Relaxed crystal structures

HfGe2O6 (Pbcn), relaxed in HSE06:
{"group": "Pbcn", "cell": {"a": 13.679, "b": 5.235, "c": 4.94}, "sites": [["Hf", "4c", 0, 0.2161, 0.25], ["Ge", "8d", 0.1706, 0.3354, 0.822], ["O", "8d", 0.0912, 0.4292, 0.5268], ["O", "8d", 0.0835, 0.0912, 0.9292], ["O", "8d", 0.2604, 0.1278, 0.6592]]}

HfGe2O6 (Pbcn), relaxed in HSEsol:
{"group": "Pbcn", "cell": {"a": 13.596, "b": 5.181, "c": 4.911}, "sites": [["Hf", "4c", 0, 0.2178, 0.25], ["Ge", "8d", 0.1704, 0.3348, 0.8245], ["O", "8d", 0.0904, 0.4307, 0.5311], ["O", "8d", 0.0838, 0.0885, 0.9301], ["O", "8d", 0.2607, 0.1277, 0.6617]]}

PbSb2O6 (P-31m), relaxed in HSE06:
{"group": "P-31m", "cell": {"a": 5.303, "c": 5.453}, "sites": [["Pb", "1a", 0, 0, 0], ["Sb", "2d", "1/3", "2/3", 0.5], ["O", "6k", 0.3789, 0, 0.2989]]}
